Relaxed surfaces of IrSnPbGe (P21/c)

Miller indices refer to the conventional cell with roughly a = 9.2 Å, b = 6.1 Å, c = 6.7 Å, beta = 104.5°. A slab's termination, or an adsorbate's site, needn't be the most stable one. Unless it was free, the lattice is the bulk crystal's, which may come from another functional.

A (100) slab with C added as an adsorbate (1 C, 4 Ge, 4 Ir, 4 Pb and 4 Sn atoms), relaxed in RPBE with the first 8 atoms held:
17
Lattice="6.1774 0 0 0 6.8079 0 0 0 20.7755" pbc="T T F"
Pb 4.191 2.849 5.861
Pb 5.075 6.253 5.861
Sn 1.089 1.84 6.693
Sn 2 5.244 6.693
Ir 3.214 0.657 7.801
Ir 6.052 4.061 7.801
Ge 5.005 2.032 8.857
Ge 4.261 5.436 8.857
Ge 1.103 0.443 9.422
Ge 1.854 3.966 9.427
Ir 2.962 1.861 10.394
Ir 0.033 5.249 10.519
Sn 4.039 4.149 11.647
C 2.875 0.574 11.751
Sn 5.144 0.559 11.835
Pb 0.963 2.861 12.346
Pb 1.688 5.904 13.088

A (100) slab with C added as an adsorbate (1 C, 4 Ge, 4 Ir, 4 Pb and 4 Sn atoms), relaxed in RPBE with the first 8 atoms held:
17
Lattice="6.1774 0 0 0 6.8079 0 0 0 20.7755" pbc="T T F"
Pb 4.191 2.849 5.861
Pb 5.075 6.253 5.861
Sn 1.089 1.84 6.693
Sn 2 5.244 6.693
Ir 3.214 0.657 7.801
Ir 6.052 4.061 7.801
Ge 5.005 2.032 8.857
Ge 4.261 5.436 8.857
Ge 1.225 0.537 9.446
Ge 1.851 3.871 9.408
Ir 2.971 1.94 10.519
Ir 0.114 5.339 10.455
Sn 3.944 4.244 11.65
Sn 5.087 0.904 11.789
C 5.801 5.511 12.308
Pb 1.075 2.98 12.616
Pb 2.063 6.53 12.599

A (100) slab with CH3 added as an adsorbate (1 C, 4 Ge, 3 H, 4 Ir, 4 Pb and 4 Sn atoms), relaxed in RPBE with the first 8 atoms held:
20
Lattice="6.1774 0 0 0 6.8079 0 0 0 20.7755" pbc="T T F"
Pb 4.191 2.849 5.861
Pb 5.075 6.253 5.861
Sn 1.089 1.84 6.693
Sn 2 5.244 6.693
Ir 3.214 0.657 7.801
Ir 6.052 4.061 7.801
Ge 5.005 2.032 8.857
Ge 4.261 5.436 8.857
Ge 1.127 0.571 9.413
Ge 1.893 3.899 9.443
Ir 3.027 1.841 10.446
Ir 0.084 5.338 10.461
Sn 4.274 3.946 11.615
Sn 4.846 0.446 11.862
Pb 1.216 3.119 12.398
Pb 1.879 6.439 12.386
C 4.925 0.556 14.123
H 4.029 1.083 14.473
H 5.819 1.088 14.464
H 4.934 6.343 14.525

A (100) slab with CH3 added as an adsorbate (1 C, 4 Ge, 3 H, 4 Ir, 4 Pb and 4 Sn atoms), relaxed in RPBE with the first 8 atoms held:
20
Lattice="6.1774 0 0 0 6.8079 0 0 0 20.7755" pbc="T T F"
Pb 4.191 2.849 5.861
Pb 5.075 6.253 5.861
Sn 1.089 1.84 6.693
Sn 2 5.244 6.693
Ir 3.214 0.657 7.801
Ir 6.052 4.061 7.801
Ge 5.005 2.032 8.857
Ge 4.261 5.436 8.857
Ge 1.135 0.539 9.359
Ge 1.906 3.887 9.418
Ir 2.937 1.867 10.482
Ir 0.155 5.32 10.486
Sn 5.159 0.73 11.582
Sn 4.286 4 11.579
Pb 2.234 6.315 12.202
Pb 1.147 3.062 12.436
C 1.715 6.738 14.465
H 0.635 0.057 14.589
H 2.259 0.822 14.797
H 2.067 5.849 15.002

A (100) slab (4 Ge, 4 Ir, 4 Pb and 4 Sn atoms), relaxed in RPBE with the first 8 atoms held:
16
Lattice="6.1774 0 0 0 6.8079 0 0 0 20.7755" pbc="T T F"
Pb 4.191 2.849 5.861
Pb 5.075 6.253 5.861
Sn 1.089 1.84 6.693
Sn 2 5.244 6.693
Ir 3.214 0.657 7.801
Ir 6.052 4.061 7.801
Ge 5.005 2.032 8.857
Ge 4.261 5.436 8.857
Ge 1.176 0.501 9.422
Ge 1.916 3.91 9.42
Ir 2.967 1.879 10.471
Ir 0.12 5.282 10.471
Sn 5.087 0.689 11.579
Sn 4.172 4.1 11.577
Pb 1.103 3.09 12.407
Pb 1.983 6.496 12.416
